Relaxed structures from a DFT study of atomic O adsorbed on Ru(0001), with a quarter layer of O in hcp hollows (2×2)

They can include metastable forms and reference structures, such as a clean host or a free molecule. Learned potentials proposed many of the starting structures, and made any amorphous part.

A slab (O5Ru64), relaxed in r2SCAN+rVV10 with the first 32 atoms held:
69
Lattice="10.788 0 0 -5.394 9.3427 0 0 0 24" pbc="T T F"
Ru 0 1.557 5
Ru 2.697 1.557 5
Ru 5.394 1.557 5
Ru 8.091 1.557 5
Ru -1.349 3.893 5
Ru 1.349 3.893 5
Ru 4.045 3.893 5
Ru 6.743 3.893 5
Ru -2.697 6.229 5
Ru 0 6.229 5
Ru 2.697 6.229 5
Ru 5.394 6.229 5
Ru -4.045 8.564 5
Ru -1.349 8.564 5
Ru 1.349 8.564 5
Ru 4.045 8.564 5
Ru 1.349 0.779 7.126
Ru 4.045 0.779 7.126
Ru 6.743 0.779 7.126
Ru 9.44 0.779 7.126
Ru 0 3.114 7.126
Ru 2.697 3.114 7.126
Ru 5.394 3.114 7.126
Ru 8.091 3.114 7.126
Ru -1.349 5.45 7.126
Ru 1.349 5.45 7.126
Ru 4.045 5.45 7.126
Ru 6.743 5.45 7.126
Ru -2.697 7.786 7.126
Ru 0 7.786 7.126
Ru 2.697 7.786 7.126
Ru 5.394 7.786 7.126
Ru 0.007 1.554 9.214
Ru 5.385 1.556 9.228
Ru -2.7 6.237 9.228
Ru 2.7 6.227 9.215
Ru -1.372 8.578 9.232
Ru 2.71 1.526 9.274
Ru 8.107 1.535 9.265
Ru -1.321 3.89 9.265
Ru 1.325 3.907 9.268
Ru 4.071 3.908 9.265
Ru 6.719 3.907 9.266
Ru 0.009 6.206 9.277
Ru 5.394 6.199 9.264
Ru -4.012 8.569 9.274
Ru 1.373 8.568 9.277
Ru 4.022 8.578 9.268
Ru 1.396 0.752 11.343
Ru 2.711 3.097 11.265
Ru 8.092 3.114 11.261
Ru 0.017 7.776 11.335
Ru 5.416 7.783 11.265
Ru 9.369 0.723 11.364
Ru 3.99 0.784 11.415
Ru 6.846 0.754 11.357
Ru 0.013 3.204 11.364
Ru 5.396 3.21 11.356
Ru -1.275 5.373 11.357
Ru 1.269 5.415 11.359
Ru 4.122 5.406 11.36
Ru 6.661 5.401 11.356
Ru -2.729 7.832 11.415
Ru 2.688 7.873 11.36
O -0.001 1.558 12.498
O 5.48 1.621 12.514
O -2.709 6.122 12.514
O 2.7 6.227 12.491
O -1.269 8.518 12.611

A slab (O4Ru64), relaxed in r2SCAN+rVV10 with the first 32 atoms held:
68
Lattice="10.788 0 0 -5.394 9.3427 0 0 0 24" pbc="T T F"
Ru 0 1.557 5
Ru 2.697 1.557 5
Ru 5.394 1.557 5
Ru 8.091 1.557 5
Ru -1.349 3.893 5
Ru 1.349 3.893 5
Ru 4.045 3.893 5
Ru 6.743 3.893 5
Ru -2.697 6.229 5
Ru 0 6.229 5
Ru 2.697 6.229 5
Ru 5.394 6.229 5
Ru -4.045 8.564 5
Ru -1.349 8.564 5
Ru 1.349 8.564 5
Ru 4.045 8.564 5
Ru 1.349 0.779 7.126
Ru 4.045 0.779 7.126
Ru 6.743 0.779 7.126
Ru 9.44 0.779 7.126
Ru 0 3.114 7.126
Ru 2.697 3.114 7.126
Ru 5.394 3.114 7.126
Ru 8.091 3.114 7.126
Ru -1.349 5.45 7.126
Ru 1.349 5.45 7.126
Ru 4.045 5.45 7.126
Ru 6.743 5.45 7.126
Ru -2.697 7.786 7.126
Ru 0 7.786 7.126
Ru 2.697 7.786 7.126
Ru 5.394 7.786 7.126
Ru 5.399 1.552 9.21
Ru 1.336 3.909 9.246
Ru -2.68 6.236 9.226
Ru 2.701 6.225 9.211
Ru -4.025 8.562 9.218
Ru 2.698 1.532 9.264
Ru 8.076 1.544 9.254
Ru 0.017 1.553 9.259
Ru -1.333 3.901 9.253
Ru 4.065 3.901 9.276
Ru 6.73 3.889 9.269
Ru 0.008 6.197 9.275
Ru 5.389 6.217 9.287
Ru -1.379 8.572 9.282
Ru 1.373 8.571 9.274
Ru 4.032 8.559 9.258
Ru 4.018 0.761 11.341
Ru 9.381 0.79 11.286
Ru 0.011 3.13 11.3
Ru 2.647 3.076 11.274
Ru 8.134 3.092 11.273
Ru -0.019 7.782 11.272
Ru 5.363 7.806 11.337
Ru 6.822 0.722 11.36
Ru 1.366 0.852 11.362
Ru 5.387 3.205 11.367
Ru -1.267 5.398 11.36
Ru 1.276 5.406 11.361
Ru 4.135 5.411 11.369
Ru 6.681 5.381 11.361
Ru -2.658 7.831 11.407
Ru 2.708 7.871 11.355
O 5.417 1.563 12.497
O -2.687 6.126 12.52
O 2.708 6.224 12.488
O -4.119 8.624 12.559

A slab (O5Ru64), relaxed in rev-vdW-DF2 with the first 32 atoms held:
69
Lattice="10.8452 0 0 -5.4226 9.3922 0 0 0 24.1272" pbc="T T F"
Ru 0 1.565 5.027
Ru 2.711 1.565 5.027
Ru 5.423 1.565 5.027
Ru 8.134 1.565 5.027
Ru -1.356 3.914 5.027
Ru 1.356 3.914 5.027
Ru 4.066 3.914 5.027
Ru 6.779 3.914 5.027
Ru -2.711 6.262 5.027
Ru 0 6.262 5.027
Ru 2.711 6.262 5.027
Ru 5.423 6.262 5.027
Ru -4.066 8.609 5.027
Ru -1.356 8.609 5.027
Ru 1.356 8.609 5.027
Ru 4.066 8.609 5.027
Ru 1.356 0.783 7.164
Ru 4.066 0.783 7.164
Ru 6.779 0.783 7.164
Ru 9.49 0.783 7.164
Ru 0 3.131 7.164
Ru 2.711 3.131 7.164
Ru 5.423 3.131 7.164
Ru 8.134 3.131 7.164
Ru -1.356 5.479 7.164
Ru 1.356 5.479 7.164
Ru 4.066 5.479 7.164
Ru 6.779 5.479 7.164
Ru -2.711 7.827 7.164
Ru 0 7.827 7.164
Ru 2.711 7.827 7.164
Ru 5.423 7.827 7.164
Ru 2.708 1.539 9.32
Ru 8.126 1.544 9.312
Ru 0.016 1.561 9.279
Ru 5.425 1.56 9.265
Ru -1.331 3.923 9.314
Ru 1.333 3.93 9.311
Ru 4.088 3.923 9.32
Ru 6.755 3.914 9.311
Ru 0.006 6.234 9.313
Ru 5.419 6.242 9.323
Ru -2.699 6.267 9.279
Ru 2.718 6.258 9.266
Ru -4.046 8.617 9.281
Ru -1.385 8.62 9.32
Ru 1.379 8.617 9.318
Ru 4.046 8.614 9.321
Ru 2.695 3.113 11.327
Ru 8.132 3.13 11.324
Ru -0.023 7.823 11.327
Ru 6.853 0.725 11.422
Ru 4.03 0.763 11.404
Ru 9.395 0.763 11.414
Ru -0.003 3.223 11.415
Ru 5.408 3.218 11.422
Ru -1.269 5.425 11.416
Ru 1.284 5.438 11.42
Ru 4.153 5.439 11.421
Ru 6.713 5.407 11.413
Ru 5.407 7.819 11.394
Ru 2.72 7.911 11.419
Ru 1.417 0.779 11.472
Ru -2.684 7.875 11.475
O -0.074 1.627 12.58
O 5.44 1.569 12.568
O -2.687 6.156 12.579
O 2.719 6.259 12.558
O -4.144 8.561 12.687

A slab (O5Ru64), relaxed in vdW-DF2 with the first 32 atoms held:
69
Lattice="11.1785 0 0 -5.5893 9.6809 0 0 0 24.8688" pbc="T T F"
Ru 0 1.613 5.181
Ru 2.795 1.613 5.181
Ru 5.589 1.613 5.181
Ru 8.384 1.613 5.181
Ru -1.398 4.034 5.181
Ru 1.398 4.034 5.181
Ru 4.191 4.034 5.181
Ru 6.987 4.034 5.181
Ru -2.795 6.455 5.181
Ru 0 6.455 5.181
Ru 2.795 6.455 5.181
Ru 5.589 6.455 5.181
Ru -4.191 8.874 5.181
Ru -1.398 8.874 5.181
Ru 1.398 8.874 5.181
Ru 4.191 8.874 5.181
Ru 1.398 0.807 7.384
Ru 4.191 0.807 7.384
Ru 6.987 0.807 7.384
Ru 9.782 0.807 7.384
Ru 0 3.227 7.384
Ru 2.795 3.227 7.384
Ru 5.589 3.227 7.384
Ru 8.384 3.227 7.384
Ru -1.398 5.647 7.384
Ru 1.398 5.647 7.384
Ru 4.191 5.647 7.384
Ru 6.987 5.647 7.384
Ru -2.795 8.068 7.384
Ru 0 8.068 7.384
Ru 2.795 8.068 7.384
Ru 5.589 8.068 7.384
Ru 5.59 1.608 9.541
Ru 2.801 6.452 9.543
Ru 0.017 1.61 9.559
Ru 2.79 1.58 9.609
Ru 8.373 1.588 9.6
Ru -1.369 4.046 9.601
Ru 4.216 4.046 9.609
Ru 6.957 4.036 9.598
Ru 1.369 4.054 9.6
Ru 0.006 6.42 9.603
Ru 5.585 6.431 9.617
Ru -2.782 6.462 9.559
Ru -4.168 8.884 9.564
Ru -1.433 8.887 9.608
Ru 1.425 8.884 9.608
Ru 4.166 8.881 9.613
Ru 2.775 3.204 11.666
Ru 8.379 3.225 11.662
Ru -0.031 8.063 11.667
Ru 7.073 0.738 11.778
Ru 1.476 0.812 11.833
Ru 4.142 0.78 11.757
Ru 9.667 0.784 11.77
Ru -0.005 3.338 11.77
Ru 5.571 3.33 11.777
Ru -1.297 5.584 11.771
Ru 1.312 5.6 11.776
Ru 4.291 5.6 11.778
Ru 6.909 5.561 11.769
Ru -2.753 8.127 11.836
Ru 5.555 8.052 11.75
Ru 2.804 8.168 11.775
O 5.605 1.616 12.908
O -0.084 1.684 12.923
O -2.769 6.335 12.923
O 2.803 6.452 12.901
O -4.289 8.814 13.035

A slab (O5Ru64), relaxed in RPBE with the first 32 atoms held:
69
Lattice="10.939 0 0 -5.4695 9.4735 0 0 0 24.336" pbc="T T F"
Ru 0 1.579 5.07
Ru 2.735 1.579 5.07
Ru 5.47 1.579 5.07
Ru 8.204 1.579 5.07
Ru -1.368 3.947 5.07
Ru 1.368 3.947 5.07
Ru 4.102 3.947 5.07
Ru 6.837 3.947 5.07
Ru -2.735 6.316 5.07
Ru 0 6.316 5.07
Ru 2.735 6.316 5.07
Ru 5.469 6.316 5.07
Ru -4.102 8.684 5.07
Ru -1.368 8.684 5.07
Ru 1.368 8.684 5.07
Ru 4.102 8.684 5.07
Ru 1.368 0.79 7.226
Ru 4.102 0.79 7.226
Ru 6.837 0.79 7.226
Ru 9.572 0.79 7.226
Ru 0 3.158 7.226
Ru 2.735 3.158 7.226
Ru 5.469 3.158 7.226
Ru 8.204 3.158 7.226
Ru -1.368 5.526 7.226
Ru 1.368 5.526 7.226
Ru 4.102 5.526 7.226
Ru 6.837 5.526 7.226
Ru -2.735 7.895 7.226
Ru 0 7.895 7.226
Ru 2.735 7.895 7.226
Ru 5.47 7.895 7.226
Ru 5.471 1.574 9.341
Ru 2.742 6.313 9.341
Ru 2.732 1.549 9.403
Ru 0.016 1.576 9.355
Ru 8.195 1.555 9.394
Ru 6.811 3.949 9.393
Ru -1.34 3.959 9.396
Ru 1.342 3.966 9.393
Ru 4.125 3.959 9.402
Ru -2.722 6.321 9.355
Ru 0.006 6.285 9.395
Ru 5.466 6.294 9.407
Ru -4.079 8.694 9.362
Ru -1.4 8.696 9.403
Ru 1.394 8.693 9.401
Ru 4.079 8.69 9.405
Ru 2.717 3.14 11.419
Ru 8.201 3.158 11.415
Ru -0.025 7.891 11.418
Ru 6.912 0.731 11.519
Ru 4.067 0.771 11.501
Ru 9.473 0.77 11.511
Ru 5.455 3.247 11.519
Ru -0.003 3.253 11.512
Ru -1.28 5.472 11.513
Ru 1.294 5.485 11.517
Ru 4.189 5.487 11.519
Ru 6.771 5.452 11.511
Ru 5.459 7.891 11.486
Ru 2.744 7.981 11.517
Ru 1.427 0.783 11.572
Ru -2.712 7.946 11.575
O -0.081 1.649 12.688
O 5.487 1.583 12.677
O -2.707 6.202 12.687
O 2.742 6.313 12.665
O -4.182 8.634 12.799
